Relaxed structures: F-43m InP(110) on Fdd2 Ba3P4(110)

6 cells of InP(110) on 2 of Ba3P4(110), with [001] along [1-10]; the film is strained by −0.2% and −0.9% in the plane and +0.4% along its normal. The learned potential PET-MAD placed the film on the substrate, for up to three pairs of terminations. DFT then relaxed up to 6 Å on each side of the interface, with the rest of the substrate held and the rest of the film rigid, and the same atoms of each slab alone.

The interface (48 Ba, 66 In and 130 P atoms), relaxed in r2SCAN+rVV10:
244
Lattice="0 11.7431 0 -12.3677 0 0 0 0 60.48" pbc="T T F"
P -12.071 8.518 7.344
P -5.887 8.518 7.344
Ba -10.835 5.775 8.068
Ba -4.651 5.775 8.068
Ba -12.233 11.534 8.056
Ba -6.05 11.534 8.056
P -6.247 2.965 8.969
P -0.063 2.965 8.969
P -7.561 4.76 9.025
P -1.377 4.76 9.025
P -10.735 8.858 9.04
P -4.551 8.858 9.04
Ba -7.697 8.109 9.868
Ba -1.513 8.109 9.868
Ba -9.271 2.466 10.219
Ba -3.087 2.466 10.219
P -7.668 11.541 10.706
P -1.484 11.541 10.706
P -6.213 1.508 10.766
P -0.029 1.508 10.766
P -10.835 7.465 10.89
P -4.651 7.465 10.89
Ba -10.772 10.559 11.846
Ba -4.588 10.559 11.846
Ba -12.326 4.645 11.939
Ba -6.142 4.645 11.939
P -12.238 7.81 12.592
P -6.054 7.81 12.592
P -9.146 3.838 13.06
P -2.962 3.838 13.06
Ba -9.222 7.019 13.698
Ba -3.039 7.019 13.698
Ba -7.677 1.049 13.819
Ba -1.493 1.049 13.819
P -10.692 0.127 14.818
P -4.508 0.127 14.818
P -7.768 4.169 14.77
P -1.584 4.169 14.77
P -9.314 10.128 14.842
P -3.13 10.128 14.842
Ba -10.819 3.485 15.701
Ba -4.635 3.485 15.701
Ba -12.365 9.356 15.701
Ba -6.181 9.356 15.701
P -7.768 2.8 16.631
P -1.584 2.8 16.631
P -10.692 6.842 16.583
P -4.508 6.842 16.583
P -9.314 8.584 16.56
P -3.13 8.584 16.56
Ba -7.677 5.92 17.582
Ba -1.493 5.92 17.582
Ba -9.222 11.694 17.703
Ba -3.039 11.694 17.703
P -9.146 3.132 18.341
P -2.962 3.132 18.341
P -12.238 10.903 18.809
P -6.054 10.903 18.809
Ba -12.314 2.341 19.447
Ba -6.13 2.341 19.447
Ba -10.768 8.114 19.568
Ba -4.585 8.114 19.568
P -10.86 11.234 20.519
P -4.676 11.234 20.519
P -6.222 5.45 20.59
P -0.038 5.45 20.59
P -7.6 7.192 20.567
P -1.416 7.192 20.567
Ba -9.273 4.678 21.45
Ba -3.089 4.678 21.45
Ba -7.727 10.55 21.45
Ba -1.543 10.55 21.45
P -7.6 2.164 22.332
P -1.416 2.164 22.332
P -6.222 3.906 22.309
P -0.038 3.906 22.309
P -10.86 9.865 22.38
P -4.676 9.865 22.38
Ba -10.768 1.242 23.331
Ba -4.585 1.242 23.331
Ba -12.314 7.016 23.452
Ba -6.13 7.016 23.452
P -12.238 10.197 24.09
P -6.054 10.197 24.09
P -9.106 6.235 24.515
P -3.041 6.229 24.601
Ba -9.2 9.415 25.185
Ba -3.071 9.392 25.221
Ba -1.553 3.465 25.3
Ba -7.702 3.437 25.351
P -7.748 6.513 26.291
P -1.589 6.616 26.259
P -9.342 0.819 26.409
P -3.157 0.762 26.351
P -10.825 2.503 26.364
P -4.559 2.502 26.449
Ba -0.03 11.576 26.926
Ba -10.878 5.941 27.099
Ba -6.196 11.642 27.067
Ba -4.636 5.915 27.385
P -1.461 5.224 28.031
P -10.683 9.25 27.967
P -4.489 9.249 28.063
P -3.167 11.031 28.12
P -7.777 5.204 28.185
P -9.431 11.064 28.152
Ba -7.765 8.37 29.001
Ba -2.736 2.425 29.106
Ba -9.483 2.5 29.25
Ba -1.458 8.377 29.222
P -9.376 5.805 29.654
P -2.711 5.575 29.838
P -11.604 3.259 31.706
P -7.448 3.083 31.817
P -11.666 9.105 31.791
In -1.376 4.682 31.902
P -3.322 9.118 31.865
In -9.432 4.724 31.973
P -7.458 9.176 31.995
P -3.327 3.011 32.097
In -5.375 4.374 32.335
In -9.608 10.391 32.413
In -5.349 10.403 32.518
In -1.3 10.388 32.616
In -11.616 2.061 33.934
In -7.504 1.898 34.049
P -9.553 6.232 34.037
P -1.285 6.199 34.004
In -11.622 7.722 33.989
In -3.313 7.709 34.029
P -9.607 0.469 34.13
P -5.412 6.25 34.054
In -7.502 7.708 34.09
P -5.441 0.416 34.267
P -1.23 0.471 34.273
In -3.351 1.835 34.274
P -11.601 3.331 36.173
P -7.494 3.328 36.181
In -9.554 4.83 36.184
In -5.439 4.824 36.2
In -1.271 4.843 36.174
P -11.586 9.139 36.156
P -7.512 9.173 36.193
P -3.348 9.154 36.169
In -9.568 10.689 36.208
P -3.353 3.383 36.267
In -5.429 10.61 36.278
In -1.267 10.628 36.271
P -9.544 0.396 38.293
P -5.421 0.396 38.293
P -1.299 0.396 38.293
In -11.605 1.878 38.293
In -7.482 1.878 38.293
In -3.36 1.878 38.293
P -9.544 6.267 38.293
P -5.421 6.267 38.293
P -1.299 6.267 38.293
In -11.605 7.749 38.293
In -7.482 7.749 38.293
In -3.36 7.749 38.293
P -11.605 3.332 40.383
P -7.482 3.332 40.383
P -3.36 3.332 40.383
In -9.544 4.814 40.384
In -5.421 4.814 40.384
In -1.299 4.814 40.384
P -11.605 9.203 40.383
P -7.482 9.203 40.383
P -3.36 9.203 40.383
In -9.544 10.685 40.384
In -5.421 10.685 40.384
In -1.299 10.685 40.384
P -9.544 0.396 42.474
P -5.421 0.396 42.474
P -1.299 0.396 42.474
In -11.605 1.878 42.474
In -7.482 1.878 42.474
In -3.36 1.878 42.474
P -9.544 6.267 42.474
P -5.421 6.267 42.474
P -1.299 6.267 42.474
In -11.605 7.749 42.474
In -7.482 7.749 42.474
In -3.36 7.749 42.474
P -11.605 3.332 44.564
P -7.482 3.332 44.564
P -3.36 3.332 44.564
In -9.544 4.814 44.564
In -5.421 4.814 44.564
In -1.299 4.814 44.564
P -11.605 9.203 44.564
P -7.482 9.203 44.564
P -3.36 9.203 44.564
In -9.544 10.685 44.564
In -5.421 10.685 44.564
In -1.299 10.685 44.564
P -9.544 0.396 46.654
P -5.421 0.396 46.654
P -1.299 0.396 46.654
In -11.605 1.878 46.654
In -7.482 1.878 46.654
In -3.36 1.878 46.654
P -9.544 6.267 46.654
P -5.421 6.267 46.654
P -1.299 6.267 46.654
In -11.605 7.749 46.654
In -7.482 7.749 46.654
In -3.36 7.749 46.654
In -9.542 4.792 48.708
In -5.42 4.792 48.708
In -1.297 4.792 48.708
In -9.542 10.663 48.708
In -5.42 10.663 48.708
In -1.297 10.663 48.708
P -11.604 3.3 48.769
P -7.481 3.3 48.769
P -3.359 3.3 48.769
P -11.604 9.171 48.769
P -7.481 9.171 48.769
P -3.359 9.171 48.769
P -9.542 0.39 50.807
P -5.42 0.39 50.807
P -1.297 0.39 50.807
P -9.542 6.261 50.807
P -5.42 6.261 50.807
P -1.297 6.261 50.807
In -11.603 1.866 50.913
In -7.48 1.866 50.913
In -3.358 1.866 50.913
In -11.603 7.737 50.913
In -7.48 7.737 50.913
In -3.358 7.737 50.913
In -9.546 4.394 52.477
In -5.424 4.394 52.477
In -1.301 4.394 52.477
In -9.546 10.265 52.477
In -5.424 10.265 52.477
In -1.301 10.265 52.477
P -11.607 3.148 53.145
P -7.484 3.148 53.145
P -3.362 3.148 53.145
P -11.607 9.02 53.145
P -7.484 9.02 53.145
P -3.362 9.02 53.145

The strained slab of F-43m InP(110) alone (66 In and 66 P atoms), relaxed in r2SCAN+rVV10:
132
Lattice="0 11.7431 0 -12.3677 0 0 0 0 34.56" pbc="T T F"
P -11.609 3.15 6.597
P -7.486 3.151 6.597
P -3.364 3.15 6.597
P -11.609 9.021 6.597
P -7.487 9.022 6.597
P -3.364 9.022 6.597
In -9.548 4.401 7.268
In -5.425 4.401 7.268
In -1.302 4.4 7.268
In -9.548 10.272 7.268
In -5.425 10.272 7.268
In -1.302 10.272 7.268
In -11.608 1.886 8.828
In -7.486 1.886 8.828
In -3.363 1.886 8.828
In -11.608 7.757 8.828
In -7.486 7.758 8.828
In -3.363 7.758 8.828
P -9.547 0.402 8.945
P -5.424 0.402 8.945
P -1.302 0.402 8.945
P -9.547 6.273 8.945
P -5.424 6.273 8.945
P -1.302 6.273 8.945
P -11.608 3.308 10.984
P -7.485 3.309 10.984
P -3.363 3.309 10.984
In -9.547 4.8 11.04
In -5.424 4.8 11.04
In -1.302 4.8 11.039
P -11.608 9.18 10.984
P -7.485 9.18 10.984
P -3.363 9.18 10.984
In -9.547 10.672 11.04
In -5.424 10.672 11.04
In -1.302 10.672 11.039
P -9.547 0.404 13.1
P -5.425 0.404 13.1
P -1.302 0.404 13.1
In -11.608 1.886 13.1
In -7.486 1.886 13.1
In -3.363 1.886 13.1
P -9.547 6.276 13.1
P -5.425 6.276 13.1
P -1.302 6.276 13.1
In -11.608 7.757 13.1
In -7.486 7.757 13.1
In -3.363 7.757 13.1
P -11.608 3.34 15.19
P -7.486 3.34 15.19
P -3.363 3.34 15.19
In -9.547 4.822 15.19
In -5.425 4.822 15.19
In -1.302 4.822 15.19
P -11.608 9.211 15.19
P -7.486 9.211 15.19
P -3.363 9.211 15.19
In -9.547 10.693 15.19
In -5.425 10.693 15.19
In -1.302 10.693 15.19
P -9.547 0.404 17.28
P -5.425 0.404 17.28
P -1.302 0.404 17.28
In -11.608 1.886 17.28
In -7.486 1.886 17.28
In -3.363 1.886 17.28
P -9.547 6.276 17.28
P -5.425 6.276 17.28
P -1.302 6.276 17.28
In -11.608 7.757 17.28
In -7.486 7.757 17.28
In -3.363 7.757 17.28
P -11.608 3.34 19.37
P -7.486 3.34 19.37
P -3.363 3.34 19.37
In -9.547 4.822 19.371
In -5.425 4.822 19.371
In -1.302 4.822 19.371
P -11.608 9.211 19.37
P -7.486 9.211 19.37
P -3.363 9.211 19.37
In -9.547 10.693 19.371
In -5.425 10.693 19.371
In -1.302 10.693 19.371
P -9.547 0.404 21.461
P -5.425 0.404 21.461
P -1.302 0.404 21.461
In -11.608 1.886 21.461
In -7.486 1.886 21.461
In -3.363 1.886 21.461
P -9.547 6.276 21.461
P -5.425 6.276 21.461
P -1.302 6.276 21.461
In -11.608 7.757 21.461
In -7.486 7.757 21.461
In -3.363 7.757 21.461
In -9.545 4.8 23.514
In -5.423 4.8 23.514
In -1.3 4.8 23.514
In -9.545 10.671 23.514
In -5.423 10.671 23.514
In -1.3 10.671 23.514
P -11.607 3.308 23.575
P -7.485 3.308 23.575
P -3.362 3.308 23.575
P -11.607 9.18 23.575
P -7.485 9.18 23.575
P -3.362 9.18 23.575
P -9.545 0.398 25.613
P -5.423 0.398 25.613
P -1.3 0.398 25.613
P -9.545 6.269 25.613
P -5.423 6.269 25.613
P -1.3 6.269 25.613
In -11.606 1.874 25.719
In -7.484 1.874 25.719
In -3.361 1.874 25.719
In -11.606 7.745 25.719
In -7.484 7.745 25.719
In -3.361 7.745 25.719
In -9.55 4.402 27.284
In -5.427 4.402 27.284
In -1.304 4.402 27.284
In -9.55 10.273 27.284
In -5.427 10.273 27.284
In -1.304 10.273 27.284
P -11.61 3.157 27.952
P -7.488 3.157 27.952
P -3.365 3.157 27.952
P -11.61 9.028 27.952
P -7.488 9.028 27.952
P -3.365 9.028 27.952
